Relaxed crystal structures

HfNbO3N (P-1), relaxed in r2SCAN:
{"group": "P-1", "cell": {"a": 5.066, "b": 5.126, "c": 5.256, "alpha": 89.29, "beta": 100.86, "gamma": 89.83}, "sites": [["Nb", "2i", 0.2839, 0.0454, 0.2255], ["Hf", "2i", 0.2853, 0.4547, 0.7076], ["O", "2i", 0.0684, 0.3208, 0.3434], ["O", "2i", 0.0604, 0.1618, 0.8462], ["N", "2i", 0.4375, 0.7632, 0.4717], ["O", "2i", 0.4564, 0.7502, 0.9732]]}

MgTaNbO6 (P-421m), relaxed in r2SCAN:
{"group": "P-42_1m", "cell": {"a": 4.726, "c": 9.187}, "sites": [["Mg", "2c", 0, 0.5, 0.2503], ["Ta", "2c", 0, 0.5, 0.5824], ["Nb", "2c", 0, 0.5, 0.9181], ["O", "4e", 0.3106, 0.8106, 0.2503], ["O", "4e", 0.2976, 0.7976, 0.5746], ["O", "4e", 0.2981, 0.7981, 0.9255]]}

TlBa2RhNb2O9 (P-3m1), relaxed in r2SCAN:
{"group": "P-3m1", "cell": {"a": 5.734, "c": 7.009}, "sites": [["Tl", "1a", 0, 0, 0], ["Ba", "2d", "1/3", "2/3", 0.6689], ["Rh", "1b", 0, 0, 0.5], ["Nb", "2d", "1/3", "2/3", 0.1742], ["O", "3e", 0.5, 0, 0], ["O", "6i", 0.1718, 0.8282, 0.3352]]}

TlSr2RhNb2O9 (P-3m1), relaxed in r2SCAN:
{"group": "P-3m1", "cell": {"a": 5.687, "c": 6.867}, "sites": [["Tl", "1a", 0, 0, 0], ["Sr", "2d", "1/3", "2/3", 0.6679], ["Rh", "1b", 0, 0, 0.5], ["Nb", "2d", "1/3", "2/3", 0.1769], ["O", "3e", 0.5, 0, 0], ["O", "6i", 0.1727, 0.8273, 0.341]]}

LiAlTa2Nb2O12 (Cmm2), relaxed in r2SCAN:
{"group": "Cmm2", "cell": {"a": 6.583, "b": 6.617, "c": 9.071}, "sites": [["Li", "2a", 0, 0, 0.2518], ["Ta", "2a", 0, 0, 0.5819], ["Nb", "2a", 0, 0, 0.9207], ["Al", "2b", 0, 0.5, 0.7509], ["Ta", "2b", 0, 0.5, 0.4162], ["Nb", "2b", 0, 0.5, 0.0863], ["O", "4d", 0.3093, 0, 0.2504], ["O", "4d", 0.3058, 0, 0.5916], ["O", "4d", 0.3059, 0, 0.9083], ["O", "4e", 0, 0.2004, 0.7496], ["O", "4e", 0, 0.2047, 0.4312], ["O", "4e", 0, 0.2046, 0.0692]]}

LiAlTa2Nb2O12 (C2/m), relaxed in r2SCAN:
{"group": "C2/m", "cell": {"a": 6.63, "b": 6.602, "c": 9.056, "beta": 90.08}, "sites": [["Li", "2a", 0, 0, 0], ["Al", "2d", 0, 0.5, 0.5], ["Ta", "4i", 0.474, 0, 0.1656], ["Nb", "4i", 0.0183, 0, 0.6698], ["O", "4h", 0, 0.1999, 0.5], ["O", "4i", 0.3058, 0, 0.3425], ["O", "4i", 0.309, 0, 0.6586], ["O", "4i", 0.31, 0, 0.995], ["O", "8j", 0.0036, 0.2045, 0.1814]]}

AlTiNbO6 (Cmmm), relaxed in r2SCAN:
{"group": "Cmmm", "cell": {"a": 6.503, "b": 6.448, "c": 8.877}, "sites": [["Nb", "2a", 0, 0, 0], ["Al", "4k", 0, 0, 0.3394], ["Nb", "2c", 0.5, 0, 0.5], ["Ti", "4l", 0, 0.5, 0.1711], ["O", "4g", 0.3066, 0, 0], ["O", "8o", 0.3001, 0, 0.3308], ["O", "4j", 0, 0.1917, 0.5], ["O", "8n", 0, 0.1949, 0.1717]]}

ZnTaNbO6 (C2/m), relaxed in r2SCAN0:
{"group": "C2/m", "cell": {"a": 6.703, "b": 6.64, "c": 9.157, "beta": 90.18}, "sites": [["Zn", "2a", 0, 0, 0], ["Zn", "2d", 0, 0.5, 0.5], ["Nb", "4i", 0.4732, 0, 0.1684], ["Ta", "4i", 0.0193, 0, 0.6679], ["O", "4h", 0, 0.1884, 0.5], ["O", "4i", 0.2919, 0, 0.3239], ["O", "4i", 0.3008, 0, 0.6763], ["O", "4i", 0.3119, 0, 1.0001], ["O", "8j", -0.0002, 0.2039, 0.1772]]}

ZnTaNbO6 (Cm), relaxed in r2SCAN:
{"group": "Cm", "cell": {"a": 6.735, "b": 6.686, "c": 9.19, "beta": 90.13}, "sites": [["Zn", "2a", 0, 0, 0], ["Zn", "2a", 0.4979, 0, 0.4992], ["Ta", "2a", 0.4766, 0, 0.1683], ["Ta", "2a", 0.9823, 0, 0.3324], ["Nb", "2a", 0.5218, 0, 0.8317], ["Nb", "2a", 0.0159, 0, 0.6677], ["O", "4b", -0.0047, 0.1893, 0.4994], ["O", "2a", 0.288, 0, 0.3241], ["O", "2a", 0.7009, 0, 0.6745], ["O", "2a", 0.2954, 0, 0.6753], ["O", "2a", 0.6966, 0, 0.3228], ["O", "2a", 0.3075, 0, -0.0002], ["O", "2a", 0.6863, 0, 0.0011], ["O", "4b", -0.0043, 0.204, 0.1766], ["O", "4b", -0.0053, 0.2038, 0.8226]]}

MgTaNbO6 (Cm), relaxed in r2SCAN0:
{"group": "Cm", "cell": {"a": 6.671, "b": 6.623, "c": 9.15, "beta": 90.12}, "sites": [["Mg", "2a", 0, 0, 0], ["Mg", "2a", 0.4981, 0, 0.4995], ["Ta", "2a", 0.4781, 0, 0.1681], ["Ta", "2a", 0.9833, 0, 0.3328], ["Nb", "2a", 0.5225, 0, 0.8318], ["Nb", "2a", 0.0177, 0, 0.6679], ["O", "4b", 0.9967, 0.1888, 0.5001], ["O", "2a", 0.2919, 0, 0.3256], ["O", "2a", 0.6997, 0, 0.6744], ["O", "2a", 0.2982, 0, 0.6744], ["O", "2a", 0.6962, 0, 0.3242], ["O", "2a", 0.3092, 0, -0.0003], ["O", "2a", 0.6872, 0, 0.0004], ["O", "4b", 0.9973, 0.202, 0.1756], ["O", "4b", 0.9963, 0.2019, 0.8235]]}

MgZnTa2Nb2O12 (Cm), relaxed in r2SCAN:
{"group": "Cm", "cell": {"a": 6.704, "b": 6.695, "c": 9.193, "beta": 90.14}, "sites": [["Zn", "2a", -0.0001, 0, 0.0002], ["Mg", "2a", 0.4969, 0, 0.4994], ["Ta", "2a", 0.4779, 0, 0.1685], ["Ta", "2a", 0.9829, 0, 0.3328], ["Nb", "2a", 0.5211, 0, 0.8317], ["Nb", "2a", 0.0155, 0, 0.6676], ["O", "4b", 0.9958, 0.1888, 0.4997], ["O", "2a", 0.2909, 0, 0.3258], ["O", "2a", 0.6989, 0, 0.6735], ["O", "2a", 0.2972, 0, 0.6741], ["O", "2a", 0.6955, 0, 0.3246], ["O", "2a", 0.3071, 0, -0.0001], ["O", "2a", 0.6873, 0, 0.0013], ["O", "4b", 0.9964, 0.204, 0.1771], ["O", "4b", 0.9949, 0.2038, 0.8224]]}

ZnTaNbO6 (P21212), relaxed in r2SCAN:
{"group": "P2_12_12", "cell": {"a": 5.029, "b": 14.19, "c": 5.735}, "sites": [["Zn", "2a", 0, 0, 0.0752], ["Zn", "2b", 0, 0.5, 0.5898], ["Ta", "4c", 0.0058, 0.3392, 0.0727], ["Nb", "4c", 0.0057, 0.1589, 0.5661], ["O", "4c", 0.1628, 0.0793, 0.365], ["O", "4c", 0.1636, 0.4202, 0.8691], ["O", "4c", 0.1652, 0.7437, 0.374], ["O", "4c", 0.1702, 0.7548, 0.8753], ["O", "4c", 0.1791, 0.096, 0.8525], ["O", "4c", 0.1792, 0.4039, 0.3563]]}

ZnTaNbO6 (Pbcn), relaxed in r2SCAN:
{"group": "Pbcn", "cell": {"a": 4.722, "b": 17.169, "c": 5.033}, "sites": [["Nb", "4c", 0, 0.0576, 0.25], ["Zn", "4c", 0, 0.3999, 0.25], ["Ta", "4c", 0, 0.7201, 0.25], ["O", "8d", 0.2719, 0.1287, 0.4043], ["O", "8d", 0.2816, 0.4649, 0.4306], ["O", "8d", 0.259, 0.7893, 0.4272]]}
